Relaxed structures: I4/mmm Bi2O2Se(112) on I41/a SrWO4(101)

2 cells of Bi2O2Se(112) on 2 of SrWO4(101), with [1-10] along [010]; the film is strained by −1.6% and −2.9% in the plane and +2.2% along its normal. The learned potential PET-MAD placed the film on the substrate, for up to three pairs of terminations. DFT then relaxed up to 6 Å on each side of the interface, with the rest of the substrate held and the rest of the film rigid, and the same atoms of each slab alone.

The interface (36 Bi, 100 O, 18 Se, 16 Sr and 16 W atoms), relaxed in r2SCAN+rVV10:
186
Lattice="5.4062 0 0 0 13.0183 0 0 0 56" pbc="T T F"
O 1.64 5.988 7.264
O 4.343 12.498 7.264
Sr 2.766 1.385 7.552
Sr 0.063 7.894 7.552
O 3.358 3.723 7.67
O 0.655 10.232 7.67
O 0.711 2.721 8.187
O 3.414 9.23 8.187
W 2.703 5.18 8.429
W 0 11.689 8.429
O 4.085 6.29 8.748
O 1.382 12.8 8.748
O 4.141 1.232 9.54
O 1.438 7.742 9.54
W 0.012 2.464 9.785
W 2.715 8.973 9.785
O 1.876 4.801 9.985
O 4.579 11.311 9.985
O 4.622 3.887 10.518
O 1.919 10.396 10.518
O 1.317 1.89 10.865
O 4.02 8.399 10.865
Sr 5.405 6.247 10.988
Sr 2.702 12.756 10.988
Sr 2.703 3.59 12.218
Sr 0 10.099 12.218
O 4.134 1.473 12.33
O 1.431 7.982 12.33
O 3.48 5.978 12.701
O 0.777 12.487 12.701
O 0.777 5.083 13.109
O 3.48 11.592 13.109
W 0 0.896 13.448
W 2.703 7.406 13.448
O 1.272 2.118 13.744
O 3.975 8.628 13.744
O 4.134 3.49 14.381
O 1.431 10 14.381
W 0 4.712 14.677
W 2.703 11.222 14.677
O 4.629 0.526 15.016
O 1.926 7.035 15.016
O 4.629 6.14 15.424
O 1.926 12.649 15.424
O 1.272 4.136 15.795
O 3.975 10.645 15.795
Sr 2.703 2.019 15.907
Sr 0 8.528 15.907
Sr 2.703 5.835 17.136
Sr 0 12.344 17.136
O 4.134 3.718 17.248
O 1.431 10.227 17.248
O 0.777 1.714 17.619
O 3.48 8.223 17.619
O 3.48 0.819 18.027
O 0.777 7.328 18.027
W 0 3.142 18.366
W 2.703 9.651 18.366
O 1.272 4.364 18.662
O 3.975 10.873 18.662
O 4.134 5.735 19.299
O 1.431 12.245 19.299
W 2.703 0.448 19.595
W 0 6.957 19.595
O 4.629 2.771 19.934
O 1.926 9.28 19.934
O 1.926 1.876 20.342
O 4.629 8.385 20.342
O 1.275 6.379 20.705
O 3.967 12.877 20.702
Sr 2.71 4.255 20.84
Sr 0 10.781 20.838
Sr 5.313 1.55 22.047
Sr 2.741 8.092 22.034
O 4.189 5.967 22.139
O 1.389 12.447 22.286
O 0.832 3.949 22.617
O 3.514 10.45 22.566
O 3.353 2.909 22.954
O 0.912 9.704 22.984
W 0.069 5.445 23.274
W 2.65 11.8 23.368
O 3.866 0.044 23.563
O 1.35 6.669 23.561
O 4.24 8.06 24.193
O 0.923 1.689 24.289
W 2.354 2.754 24.436
W 0.098 9.283 24.527
O 4.666 5.105 24.79
O 1.976 11.581 25.043
O 4.723 10.704 25.242
O 1.933 4.311 25.277
Sr 2.914 6.611 25.619
O 1.357 8.64 25.615
O 3.26 1.885 25.652
Sr 5.012 0.117 25.856
Bi 2.234 10.619 27.277
Bi 1.844 3.982 27.726
O 3.487 12.276 27.837
O 0.818 12.224 27.938
O 0.605 5.688 28.03
O 3.199 5.728 27.999
Se 4.567 8.921 28.038
Se 4.783 2.454 28.196
Bi 2.119 0.834 28.831
Bi 1.856 7.443 28.884
Bi 4.578 5.182 29.626
Bi 4.837 11.593 29.558
Se 1.967 10.093 30.426
O 3.387 0.248 30.537
O 0.72 0.295 30.521
Se 1.999 3.545 30.594
O 0.571 6.825 30.584
O 3.226 6.861 30.554
Bi 4.737 1.984 31.299
Bi 4.631 8.527 31.352
Bi 1.938 6.186 32.322
Bi 2.022 12.704 32.299
O 0.62 1.357 33.099
O 3.337 1.357 33.101
Se 4.68 4.607 33.106
O 0.62 7.866 33.099
O 3.337 7.866 33.101
Se 4.68 11.116 33.106
Bi 1.979 3.065 33.902
Bi 1.979 9.574 33.902
Bi 4.683 0.748 34.852
Bi 4.683 7.257 34.852
O 0.633 2.451 35.661
O 3.323 2.45 35.659
Se 1.977 5.7 35.666
O 0.633 8.96 35.661
O 3.323 8.96 35.659
Se 1.977 12.209 35.666
Bi 4.682 4.158 36.462
Bi 4.682 10.668 36.462
Bi 1.98 1.841 37.412
Bi 1.98 8.351 37.412
Se 4.68 0.285 38.227
O 0.62 3.544 38.219
O 3.337 3.545 38.221
Se 4.68 6.794 38.227
O 0.62 10.053 38.219
O 3.337 10.054 38.221
Bi 1.979 5.252 39.023
Bi 1.979 11.761 39.023
Bi 4.683 2.935 39.972
Bi 4.683 9.444 39.972
Se 1.977 1.379 40.787
O 0.633 4.638 40.782
O 3.323 4.638 40.779
Se 1.977 7.888 40.787
O 0.633 11.147 40.782
O 3.323 11.147 40.779
Bi 4.682 6.346 41.583
Bi 4.682 12.855 41.583
Bi 1.98 4.029 42.532
Bi 1.98 10.538 42.532
Se 4.68 2.472 43.347
O 0.62 5.731 43.34
O 3.337 5.732 43.342
Se 4.68 8.982 43.347
O 0.62 12.241 43.34
O 3.337 12.241 43.342
Bi 1.979 0.931 44.143
Bi 1.979 7.44 44.143
Bi 4.684 5.148 45.138
Bi 4.684 11.658 45.138
O 0.655 0.284 45.884
O 3.304 0.285 45.884
O 0.655 6.793 45.884
O 3.304 6.794 45.884
Se 1.979 3.55 45.96
Se 1.979 10.06 45.96
Bi 4.682 2.045 46.754
Bi 4.682 8.554 46.754
Bi 1.981 6.361 47.667
Bi 1.981 12.87 47.667
O 0.673 1.48 48.351
O 3.284 1.484 48.35
Se 4.68 4.6 48.364
O 0.673 7.989 48.351
O 3.284 7.993 48.35
Se 4.68 11.109 48.364
Bi 1.977 3.162 48.741
Bi 1.977 9.671 48.741

The strained slab of I4/mmm Bi2O2Se(112) alone (36 Bi, 36 O and 18 Se atoms), relaxed in r2SCAN+rVV10:
90
Lattice="5.4062 0 0 0 13.0183 0 0 0 34.56" pbc="T T F"
Bi 1.954 3.948 6.742
Bi 1.954 10.457 6.742
Se 4.657 2.483 7.136
O 0.645 5.617 7.141
O 3.262 5.617 7.142
Se 4.657 8.992 7.136
O 0.646 12.126 7.141
O 3.262 12.126 7.141
Bi 1.954 0.734 7.847
Bi 1.954 7.243 7.847
Bi 4.657 5.056 8.731
Bi 4.657 11.566 8.731
Se 1.954 3.536 9.52
Se 1.954 10.045 9.52
O 0.631 0.299 9.616
O 3.277 0.299 9.617
O 0.631 6.808 9.615
O 3.276 6.808 9.616
Bi 4.657 1.948 10.333
Bi 4.657 8.457 10.333
Bi 1.954 6.208 11.376
Bi 1.954 12.717 11.376
O 0.595 1.357 12.15
O 0.595 7.867 12.15
O 3.311 1.358 12.152
Se 4.655 4.607 12.158
O 3.311 7.867 12.152
Se 4.655 11.117 12.158
Bi 1.954 3.066 12.953
Bi 1.954 9.575 12.953
Bi 4.658 0.749 13.903
Bi 4.658 7.258 13.903
O 0.608 2.452 14.712
O 3.298 2.451 14.71
Se 1.952 5.701 14.718
O 0.608 8.961 14.712
O 3.298 8.96 14.71
Se 1.952 12.21 14.718
Bi 4.657 4.159 15.514
Bi 4.657 10.668 15.514
Bi 1.955 1.842 16.463
Bi 1.955 8.351 16.463
Se 4.655 0.286 17.278
O 0.595 3.545 17.27
O 3.311 3.545 17.273
Se 4.655 6.795 17.278
O 0.595 10.054 17.27
O 3.311 10.055 17.273
Bi 1.954 5.253 18.074
Bi 1.954 11.762 18.074
Bi 4.658 2.936 19.024
Bi 4.658 9.445 19.024
Se 1.952 1.379 19.838
O 0.608 4.639 19.833
O 3.298 4.639 19.831
Se 1.952 7.889 19.838
O 0.608 11.148 19.833
O 3.298 11.148 19.831
Bi 4.657 6.347 20.634
Bi 4.657 12.856 20.634
Bi 1.955 4.03 21.584
Bi 1.955 10.539 21.584
Se 4.655 2.473 22.398
O 0.595 5.732 22.391
O 3.311 5.733 22.393
Se 4.655 8.982 22.398
O 0.595 12.242 22.391
O 3.311 12.242 22.393
Bi 1.954 0.931 23.194
Bi 1.954 7.441 23.194
Bi 4.658 5.149 24.19
Bi 4.658 11.658 24.19
O 0.629 0.285 24.936
O 3.279 0.286 24.935
O 0.629 6.794 24.936
O 3.279 6.795 24.935
Se 1.954 3.551 25.011
Se 1.954 10.06 25.011
Bi 4.657 2.046 25.806
Bi 4.657 8.555 25.806
Bi 1.956 6.362 26.719
Bi 1.956 12.871 26.719
O 0.648 1.48 27.402
O 3.259 1.485 27.401
Se 4.655 4.601 27.415
O 0.648 7.989 27.402
O 3.259 7.994 27.401
Se 4.655 11.11 27.415
Bi 1.952 3.163 27.792
Bi 1.952 9.672 27.792
